Relaxed structures: Fd-3m SrPd2(100) on Pnma TiSi(110)

4 cells of SrPd2(100) on 3 of TiSi(110), with [001] along [1-10]; the film is strained by −4.5% and −5.0% in the plane and +6.1% along its normal. The learned potential PET-MAD placed the film on the substrate, for up to three pairs of terminations. DFT then relaxed up to 6 Å on each side of the interface, with the rest of the substrate held and the rest of the film rigid, and the same atoms of each slab alone.

The interface (48 Pd, 48 Si, 24 Sr and 48 Ti atoms), relaxed in r2SCAN+rVV10:
168
Lattice="0 7.4433 0 -14.9643 0 0 0 0 38.4" pbc="T T F"
Si -10.524 4.837 6.847
Si -5.536 4.837 6.847
Si -0.548 4.837 6.847
Ti -13.018 5.649 6.776
Ti -8.03 5.649 6.776
Ti -3.042 5.649 6.776
Si -13.182 0.673 7.072
Si -8.194 0.673 7.072
Si -3.206 0.673 7.072
Ti -10.599 7.326 7.726
Ti -5.611 7.326 7.726
Ti -0.623 7.326 7.726
Ti -14.327 2.788 8.153
Ti -9.339 2.788 8.153
Ti -4.351 2.788 8.153
Si -11.782 2.088 8.322
Si -6.794 2.088 8.322
Si -1.806 2.088 8.322
Si -14.282 5.229 8.836
Si -9.294 5.229 8.836
Si -4.306 5.229 8.836
Ti -11.848 4.489 9.21
Ti -6.86 4.489 9.21
Ti -1.872 4.489 9.21
Ti -13.114 7.371 9.654
Ti -8.126 7.371 9.654
Ti -3.138 7.371 9.654
Si -10.722 6.614 10.117
Si -5.734 6.614 10.117
Si -0.746 6.614 10.117
Si -13.161 2.362 10.351
Si -8.173 2.362 10.351
Si -3.185 2.362 10.351
Ti -10.61 1.622 10.755
Ti -5.622 1.622 10.755
Ti -0.634 1.622 10.755
Ti -14.329 4.475 11.262
Ti -9.341 4.475 11.262
Ti -4.353 4.475 11.262
Si -11.75 3.738 11.658
Si -6.762 3.738 11.658
Si -1.774 3.738 11.658
Si -14.242 6.939 11.928
Si -9.254 6.939 11.928
Si -4.266 6.939 11.928
Ti -11.831 6.191 12.346
Ti -6.843 6.191 12.346
Ti -1.855 6.191 12.346
Ti -13.11 1.627 12.816
Ti -8.121 1.627 12.816
Ti -3.133 1.627 12.816
Si -10.695 0.88 13.216
Si -5.702 0.871 13.237
Si -0.728 0.871 13.243
Si -13.193 4.094 13.529
Si -8.201 4.087 13.517
Si -3.206 4.096 13.535
Ti -5.625 3.336 13.921
Ti -10.611 3.354 13.903
Ti -0.644 3.354 13.93
Ti -14.334 6.221 14.428
Ti -9.361 6.217 14.377
Ti -4.347 6.217 14.424
Si -11.775 5.471 14.834
Si -6.769 5.471 14.79
Si -1.807 5.482 14.871
Si -9.234 1.246 15.05
Si -4.243 1.228 15.086
Si -14.235 1.257 15.061
Ti -11.822 0.493 15.496
Ti -6.835 0.475 15.544
Ti -1.831 0.487 15.594
Ti -13.098 3.374 16.006
Ti -8.104 3.38 15.979
Ti -3.129 3.363 16.014
Si -10.633 2.644 16.316
Si -5.681 2.602 16.362
Si -0.674 2.645 16.376
Si -8.2 5.872 16.631
Si -13.153 5.806 16.82
Si -3.194 5.797 16.892
Ti -5.645 5.041 16.997
Ti -10.616 5.059 17.083
Ti -0.629 5.072 17.11
Ti -14.288 0.563 17.457
Ti -9.297 0.572 17.468
Ti -4.326 0.586 17.526
Si -11.674 7.222 18.031
Si -6.716 7.095 18.089
Si -1.755 7.223 18.233
Si -4.425 3.13 18.335
Ti -11.883 2.255 18.391
Si -14.376 3.046 18.398
Si -9.383 2.969 18.381
Ti -6.939 2.208 18.464
Ti -1.914 2.371 18.502
Pd -8.279 5.059 18.823
Pd -0.105 0.726 19.926
Pd -1.454 5.563 19.939
Pd -10.656 4.013 20.069
Pd -5.243 1.752 20.234
Sr -13.361 5.485 20.15
Pd -7.314 0.095 20.27
Pd -3.26 3.675 20.299
Pd -13.091 2.383 20.441
Sr -6.049 4.823 20.773
Sr -10.105 0.901 20.878
Sr -2.689 0.735 21.214
Pd -12.777 0.17 22.228
Pd -7.209 1.984 22.222
Pd -9.016 3.845 22.191
Pd -1.486 3.776 22.236
Pd -3.439 5.57 22.314
Pd -10.97 5.666 22.262
Pd -5.405 7.442 22.318
Pd -14.785 1.831 22.432
Sr -0.519 6.434 23.103
Sr -11.949 3.001 23.153
Sr -8.173 6.559 23.206
Sr -4.43 2.867 23.252
Pd -9.119 1.963 24.243
Pd -10.95 0.105 24.284
Pd -3.485 0.054 24.316
Pd -1.653 1.924 24.341
Pd -7.228 3.803 24.307
Pd -5.358 5.633 24.317
Pd -12.829 5.678 24.308
Pd -14.708 3.777 24.365
Sr -13.762 0.995 25.293
Sr -6.316 1.006 25.296
Sr -10.034 4.726 25.294
Sr -2.526 4.741 25.298
Pd -9.094 0.079 26.36
Pd -1.612 0.079 26.36
Pd -10.966 1.941 26.36
Pd -3.484 1.941 26.36
Pd -12.835 3.8 26.36
Pd -5.353 3.8 26.36
Pd -14.707 5.663 26.36
Pd -7.225 5.663 26.36
Sr -8.161 2.868 27.369
Sr -0.679 2.868 27.369
Sr -11.902 6.59 27.369
Sr -4.42 6.59 27.369
Pd -12.835 1.941 28.446
Pd -5.353 1.941 28.446
Pd -9.094 5.663 28.446
Pd -1.612 5.663 28.446
Pd -14.709 0.075 28.451
Pd -7.226 0.075 28.451
Pd -10.967 3.797 28.451
Pd -3.485 3.797 28.451
Sr -10.031 1.007 29.382
Sr -2.549 1.007 29.382
Sr -13.772 4.729 29.382
Sr -6.29 4.729 29.382
Pd -12.817 0.064 30.467
Pd -5.335 0.064 30.467
Pd -14.725 1.958 30.472
Pd -7.243 1.958 30.472
Pd -9.076 3.785 30.467
Pd -1.594 3.785 30.467
Pd -10.984 5.68 30.472
Pd -3.502 5.68 30.472
Sr -11.896 2.869 31.706
Sr -4.413 2.869 31.706
Sr -8.154 6.59 31.706
Sr -0.672 6.59 31.706

The strained slab of Fd-3m SrPd2(100) alone (48 Pd and 24 Sr atoms), relaxed in r2SCAN+rVV10:
72
Lattice="0 7.4433 0 -14.9643 0 0 0 0 25.6" pbc="T T F"
Pd -14.705 0.078 7.131
Pd -7.223 0.078 7.13
Pd -12.845 1.917 7.128
Pd -5.364 1.918 7.127
Pd -10.964 3.8 7.13
Pd -3.481 3.799 7.13
Pd -9.104 5.639 7.129
Pd -1.622 5.639 7.128
Sr -10.033 0.999 7.37
Sr -2.553 0.997 7.368
Sr -13.777 4.718 7.366
Sr -6.293 4.72 7.366
Pd -12.828 0.049 9.078
Pd -5.345 0.049 9.077
Pd -14.719 1.95 9.078
Pd -7.237 1.95 9.078
Pd -9.087 3.77 9.078
Pd -1.605 3.77 9.078
Pd -10.979 5.672 9.079
Pd -3.497 5.671 9.078
Sr -11.905 2.861 9.931
Sr -4.423 2.859 9.931
Sr -8.162 6.581 9.93
Sr -0.681 6.581 9.93
Pd -10.963 0.081 11.083
Pd -3.481 0.081 11.083
Pd -9.104 1.917 11.082
Pd -1.621 1.918 11.082
Pd -14.704 3.803 11.083
Pd -7.222 3.802 11.083
Pd -12.845 5.639 11.083
Pd -5.363 5.64 11.082
Sr -13.774 0.999 12.049
Sr -10.033 4.72 12.049
Sr -2.552 4.721 12.049
Sr -6.293 0.999 12.051
Pd -9.097 0.069 13.13
Pd -1.615 0.069 13.13
Pd -10.969 1.931 13.13
Pd -3.487 1.931 13.13
Pd -12.838 3.79 13.13
Pd -5.356 3.79 13.13
Pd -14.71 5.653 13.13
Pd -7.228 5.653 13.13
Sr -8.164 2.858 14.138
Sr -0.682 2.858 14.138
Sr -11.905 6.58 14.138
Sr -4.423 6.58 14.138
Pd -14.711 0.065 15.22
Pd -7.229 0.065 15.22
Pd -12.838 1.931 15.216
Pd -5.356 1.931 15.216
Pd -10.97 3.787 15.22
Pd -3.488 3.787 15.22
Pd -9.097 5.653 15.216
Pd -1.615 5.653 15.216
Sr -10.034 0.997 16.152
Sr -2.551 0.997 16.152
Sr -13.775 4.719 16.152
Sr -6.292 4.719 16.152
Pd -12.82 0.053 17.237
Pd -5.338 0.053 17.237
Pd -14.728 1.948 17.241
Pd -7.246 1.948 17.241
Pd -9.079 3.775 17.237
Pd -1.597 3.775 17.237
Pd -10.987 5.67 17.241
Pd -3.505 5.67 17.241
Sr -11.898 2.858 18.476
Sr -4.416 2.858 18.476
Sr -8.157 6.58 18.476
Sr -0.675 6.58 18.476

The interface (48 Pd, 48 Si, 24 Sr and 48 Ti atoms), relaxed in r2SCAN+rVV10:
168
Lattice="0 7.4433 0 -14.9643 0 0 0 0 38.4" pbc="T T F"
Si -13.129 0.611 6.581
Si -8.141 0.611 6.581
Si -3.152 0.611 6.581
Ti -10.615 0.014 7.199
Ti -5.627 0.014 7.199
Ti -0.639 0.014 7.199
Ti -14.362 2.746 7.699
Ti -9.374 2.746 7.699
Ti -4.386 2.746 7.699
Si -11.831 2.145 7.782
Si -6.843 2.145 7.782
Si -1.855 2.145 7.782
Si -14.331 5.261 8.052
Si -9.343 5.261 8.052
Si -4.355 5.261 8.052
Ti -11.873 4.509 8.711
Ti -6.884 4.509 8.711
Ti -1.896 4.509 8.711
Ti -13.111 7.362 9.109
Ti -8.123 7.362 9.109
Ti -3.135 7.362 9.109
Si -10.696 6.593 9.529
Si -5.708 6.593 9.529
Si -0.72 6.593 9.529
Si -13.149 2.371 9.833
Si -8.161 2.371 9.833
Si -3.172 2.371 9.833
Ti -10.604 1.622 10.207
Ti -5.616 1.622 10.207
Ti -0.628 1.622 10.207
Ti -14.319 4.509 10.648
Ti -9.331 4.509 10.648
Ti -4.343 4.509 10.648
Si -11.732 3.751 11.115
Si -6.744 3.751 11.115
Si -1.756 3.751 11.115
Si -14.239 6.955 11.381
Si -9.251 6.955 11.381
Si -4.263 6.955 11.381
Ti -11.835 6.202 11.802
Ti -6.847 6.202 11.802
Ti -1.859 6.202 11.802
Ti -13.11 1.627 12.253
Ti -8.121 1.627 12.253
Ti -3.133 1.627 12.253
Si -10.698 0.879 12.671
Si -5.71 0.879 12.671
Si -0.722 0.879 12.671
Si -13.192 4.101 12.95
Si -8.204 4.101 12.95
Si -3.216 4.101 12.95
Ti -10.616 3.353 13.367
Ti -5.627 3.353 13.367
Ti -0.639 3.353 13.367
Ti -14.321 6.244 13.829
Ti -9.334 6.229 13.837
Ti -4.358 6.227 13.822
Si -11.754 5.488 14.243
Si -1.762 5.489 14.232
Si -6.771 5.476 14.259
Si -4.255 1.243 14.548
Si -14.234 1.272 14.533
Si -9.227 1.27 14.485
Ti -11.812 0.518 14.995
Ti -6.821 0.485 15.025
Ti -1.833 0.521 14.963
Ti -3.102 3.406 15.434
Ti -13.089 3.402 15.456
Ti -8.1 3.386 15.454
Si -5.664 2.635 15.832
Si -10.636 2.656 15.791
Si -0.678 2.653 15.867
Si -8.194 5.836 16.127
Si -13.153 5.915 16.091
Si -3.175 5.919 16.052
Ti -10.597 5.108 16.461
Ti -5.598 5.109 16.491
Ti -0.609 5.151 16.49
Ti -9.377 0.51 16.836
Ti -14.331 0.531 16.969
Ti -4.399 0.481 17.037
Si -1.843 7.272 17.531
Si -11.71 7.173 17.638
Si -6.937 7.225 17.617
Si -4.319 2.958 17.768
Ti -11.842 2.258 17.929
Si -9.305 2.825 17.852
Si -14.264 2.907 17.907
Ti -6.837 2.265 18.025
Ti -1.882 2.332 18.075
Ti -13.145 5.147 18.432
Ti -3.141 5.117 18.377
Ti -8.071 4.952 18.52
Si -10.77 4.419 18.896
Si -0.6 4.628 18.951
Si -5.654 5.72 18.985
Pd -13.181 0.745 19.521
Pd -6.141 0.471 19.924
Sr -9.276 0.392 20.217
Pd -0.146 2.547 20.235
Pd -7.714 2.857 20.337
Pd -11.724 6.183 20.375
Pd -4.008 6.255 20.527
Pd -2.133 4.273 20.627
Pd -9.448 4.727 20.74
Sr -1.022 7.152 20.808
Sr -4.853 3.208 21.007
Sr -12.405 3.352 21.343
Pd -11.52 0.665 22.398
Pd -2.046 2.331 22.435
Pd -5.916 6.209 22.405
Pd -3.975 0.602 22.493
Pd -9.616 2.54 22.472
Pd -0.208 4.281 22.517
Pd -13.39 6.203 22.456
Pd -7.643 4.338 22.598
Sr -6.889 1.426 23.204
Sr -14.302 1.473 23.437
Sr -3.048 5.285 23.416
Sr -10.454 5.45 23.418
Pd -9.595 0.647 24.493
Pd -2.112 0.605 24.529
Pd -11.466 2.511 24.488
Pd -3.977 2.495 24.464
Pd -5.804 4.349 24.526
Pd -13.309 4.355 24.513
Pd -0.247 6.197 24.506
Pd -7.688 6.228 24.559
Sr -8.624 3.403 25.472
Sr -1.167 3.413 25.49
Sr -12.394 7.147 25.518
Sr -4.926 7.174 25.475
Pd -7.708 0.631 26.558
Pd -0.226 0.631 26.558
Pd -13.321 2.491 26.558
Pd -5.838 2.491 26.558
Pd -11.449 4.353 26.558
Pd -3.967 4.353 26.558
Pd -9.579 6.212 26.558
Pd -2.097 6.212 26.558
Sr -10.513 1.559 27.567
Sr -3.03 1.559 27.567
Sr -14.254 5.28 27.567
Sr -6.772 5.28 27.567
Pd -13.321 0.631 28.644
Pd -5.838 0.631 28.644
Pd -7.706 2.487 28.649
Pd -0.224 2.487 28.649
Pd -9.58 4.353 28.644
Pd -2.097 4.353 28.644
Pd -11.447 6.209 28.649
Pd -3.965 6.209 28.649
Sr -12.384 3.419 29.58
Sr -4.902 3.419 29.58
Sr -8.643 7.141 29.58
Sr -1.161 7.141 29.58
Pd -11.431 0.648 30.67
Pd -3.948 0.648 30.67
Pd -9.598 2.476 30.666
Pd -2.116 2.476 30.666
Pd -7.689 4.37 30.67
Pd -0.207 4.37 30.67
Pd -13.339 6.197 30.666
Pd -5.857 6.197 30.666
Sr -14.26 1.559 31.904
Sr -6.778 1.559 31.904
Sr -10.519 5.281 31.904
Sr -3.037 5.281 31.904

The interface (48 Pd, 48 Si, 24 Sr and 48 Ti atoms), relaxed in r2SCAN+rVV10:
168
Lattice="0 7.4433 0 -14.9643 0 0 0 0 38.4" pbc="T T F"
Ti -13.018 5.649 6.629
Ti -8.03 5.649 6.629
Ti -3.042 5.649 6.629
Si -10.524 4.837 6.7
Si -5.536 4.837 6.7
Si -0.548 4.837 6.7
Si -13.182 0.673 6.924
Si -8.194 0.673 6.924
Si -3.206 0.673 6.924
Ti -10.599 7.326 7.578
Ti -5.611 7.326 7.578
Ti -0.623 7.326 7.578
Ti -14.327 2.788 8.005
Ti -9.339 2.788 8.005
Ti -4.351 2.788 8.005
Si -11.782 2.088 8.175
Si -6.794 2.088 8.175
Si -1.806 2.088 8.175
Si -14.282 5.229 8.688
Si -9.294 5.229 8.688
Si -4.306 5.229 8.688
Ti -11.848 4.489 9.062
Ti -6.86 4.489 9.062
Ti -1.872 4.489 9.062
Ti -13.114 7.371 9.507
Ti -8.126 7.371 9.507
Ti -3.138 7.371 9.507
Si -10.722 6.614 9.97
Si -5.734 6.614 9.97
Si -0.746 6.614 9.97
Si -13.161 2.362 10.203
Si -8.173 2.362 10.203
Si -3.185 2.362 10.203
Ti -10.61 1.622 10.608
Ti -5.622 1.622 10.608
Ti -0.634 1.622 10.608
Ti -14.329 4.475 11.114
Ti -9.341 4.475 11.114
Ti -4.353 4.475 11.114
Si -11.75 3.738 11.511
Si -6.762 3.738 11.511
Si -1.774 3.738 11.511
Si -14.242 6.939 11.781
Si -9.254 6.939 11.781
Si -4.266 6.939 11.781
Ti -11.831 6.191 12.198
Ti -6.843 6.191 12.198
Ti -1.855 6.191 12.198
Ti -13.11 1.627 12.668
Ti -8.121 1.627 12.668
Ti -3.133 1.627 12.668
Si -10.695 0.877 13.081
Si -5.72 0.873 13.082
Si -0.713 0.875 13.08
Si -13.188 4.087 13.388
Si -8.206 4.09 13.392
Si -3.216 4.1 13.371
Ti -10.619 3.348 13.776
Ti -5.638 3.348 13.78
Ti -0.636 3.348 13.774
Ti -14.328 6.213 14.264
Ti -9.353 6.236 14.266
Ti -4.363 6.221 14.264
Si -11.77 5.472 14.69
Si -6.793 5.484 14.672
Si -1.788 5.479 14.678
Si -14.225 1.228 14.932
Si -9.225 1.288 14.9
Si -4.278 1.262 14.896
Ti -11.804 0.496 15.392
Ti -6.84 0.478 15.413
Ti -1.864 0.501 15.365
Ti -3.119 3.363 15.816
Ti -13.064 3.344 15.877
Ti -8.12 3.417 15.91
Si -5.74 2.599 16.248
Si -0.655 2.633 16.207
Si -10.607 2.653 16.227
Si -3.197 5.809 16.618
Si -8.179 5.924 16.588
Si -13.14 5.766 16.665
Ti -10.54 5.051 16.893
Ti -5.637 5.076 16.857
Ti -0.637 5.074 16.935
Ti -4.37 0.534 17.271
Ti -9.297 0.656 17.279
Ti -14.325 0.504 17.363
Si -11.62 7.091 17.92
Si -1.781 7.23 17.901
Si -4.376 3.077 18.058
Si -6.732 7.178 18.12
Ti -11.828 2.109 18.275
Ti -1.958 2.344 18.292
Si -14.338 2.937 18.255
Ti -6.785 2.326 18.623
Si -9.408 3.053 18.554
Pd -7.89 4.958 18.734
Pd -0.889 4.3 19.573
Pd -4.102 1.376 19.723
Sr -4.003 5.554 19.702
Pd -12.814 0.476 19.793
Sr -12.487 4.815 20.061
Sr -9.097 0.281 20.367
Sr -0.886 0.653 20.741
Pd -8.026 3.177 20.855
Pd -6.062 1.568 21.533
Pd -9.587 5.187 21.728
Pd -2.003 5.444 21.863
Pd -13.296 1.663 22.007
Pd -0.171 3.515 21.961
Pd -11.521 7.085 21.96
Pd -3.947 7.344 21.952
Sr -6.699 5.969 22.316
Sr -3.209 2.754 22.465
Sr -10.561 2.55 22.619
Sr -14.194 6.192 22.968
Pd -7.798 1.59 23.601
Pd -5.893 3.413 23.78
Pd -4.023 5.337 23.828
Pd -9.501 7.094 23.779
Pd -0.263 1.604 23.893
Pd -11.387 5.239 23.877
Pd -2.119 7.213 23.901
Pd -13.324 3.458 23.957
Sr -5.002 0.663 24.762
Sr -8.612 4.36 24.823
Sr -12.328 0.672 24.889
Sr -1.24 4.345 24.865
Pd -9.586 1.589 25.887
Pd -2.104 1.589 25.887
Pd -11.457 3.45 25.887
Pd -3.975 3.45 25.887
Pd -13.327 5.31 25.887
Pd -5.845 5.31 25.887
Pd -7.716 7.171 25.887
Pd -0.234 7.171 25.887
Sr -14.266 2.514 26.935
Sr -6.784 2.514 26.935
Sr -10.525 6.236 26.935
Sr -3.043 6.236 26.935
Pd -11.469 1.58 27.906
Pd -3.987 1.58 27.906
Pd -7.728 5.302 27.906
Pd -0.246 5.302 27.906
Pd -9.606 3.431 27.961
Pd -2.124 3.431 27.961
Pd -13.347 7.152 27.961
Pd -5.865 7.152 27.961
Sr -8.652 0.657 29.071
Sr -1.17 0.657 29.071
Sr -12.393 4.379 29.071
Sr -4.911 4.379 29.071
Pd -13.332 1.575 29.94
Pd -5.85 1.575 29.94
Pd -7.726 3.448 29.936
Pd -0.244 3.448 29.936
Pd -9.591 5.296 29.94
Pd -2.109 5.296 29.94
Pd -11.467 7.169 29.936
Pd -3.985 7.169 29.936
Sr -10.433 2.613 31.504
Sr -2.951 2.613 31.504
Sr -14.174 6.335 31.504
Sr -6.692 6.335 31.504
Pd -13.411 3.373 31.86
Pd -5.929 3.373 31.86
Pd -9.67 7.095 31.86
Pd -2.188 7.095 31.86

The strained slab of Fd-3m SrPd2(100) alone (48 Pd and 24 Sr atoms), relaxed in r2SCAN+rVV10:
72
Lattice="0 7.4433 0 -14.9643 0 0 0 0 25.6" pbc="T T F"
Pd -4.146 1.489 6.816
Pd -7.761 5.237 6.87
Pd -0.255 5.313 6.861
Pd -13.295 7.195 6.863
Sr -1.17 0.812 7.149
Sr -4.807 4.474 7.197
Sr -8.603 0.653 7.336
Sr -12.361 4.354 7.273
Pd -13.283 1.658 8.729
Pd -0.259 3.433 8.747
Pd -9.637 5.279 8.747
Pd -2.142 5.301 8.739
Pd -3.994 7.15 8.75
Pd -11.396 7.229 8.729
Pd -5.894 1.571 8.766
Pd -7.771 3.391 8.754
Sr -3.065 2.514 9.645
Sr -14.287 6.279 9.618
Sr -6.774 6.2 9.664
Sr -10.53 2.52 9.763
Pd -0.257 1.588 10.746
Pd -11.487 5.313 10.742
Pd -4.001 5.285 10.746
Pd -7.74 1.558 10.76
Pd -5.871 3.436 10.765
Pd -13.337 3.461 10.753
Pd -9.59 7.162 10.758
Pd -2.124 7.173 10.759
Sr -12.418 0.644 11.769
Sr -4.928 0.645 11.772
Sr -8.663 4.383 11.784
Sr -1.185 4.38 11.755
Pd -9.601 1.586 12.809
Pd -2.119 1.586 12.809
Pd -11.472 3.447 12.809
Pd -3.989 3.447 12.809
Pd -13.342 5.308 12.809
Pd -5.86 5.308 12.809
Pd -7.731 7.168 12.809
Pd -0.248 7.168 12.809
Sr -14.281 2.511 13.857
Sr -6.798 2.511 13.857
Sr -10.54 6.233 13.857
Sr -3.058 6.233 13.857
Pd -11.484 1.578 14.828
Pd -4.002 1.578 14.828
Pd -7.743 5.299 14.828
Pd -0.261 5.299 14.828
Pd -9.621 3.428 14.883
Pd -2.139 3.428 14.883
Pd -13.362 7.15 14.883
Pd -5.88 7.15 14.883
Sr -8.667 0.654 15.993
Sr -1.185 0.654 15.993
Sr -12.408 4.376 15.993
Sr -4.926 4.376 15.993
Pd -13.347 1.572 16.862
Pd -5.865 1.572 16.862
Pd -7.741 3.445 16.858
Pd -0.259 3.445 16.858
Pd -9.606 5.294 16.862
Pd -2.124 5.294 16.862
Pd -11.482 7.167 16.858
Pd -4 7.167 16.858
Sr -10.448 2.611 18.426
Sr -2.966 2.611 18.426
Sr -14.189 6.332 18.426
Sr -6.707 6.332 18.426
Pd -13.426 3.37 18.782
Pd -5.944 3.37 18.782
Pd -9.685 7.092 18.782
Pd -2.203 7.092 18.782
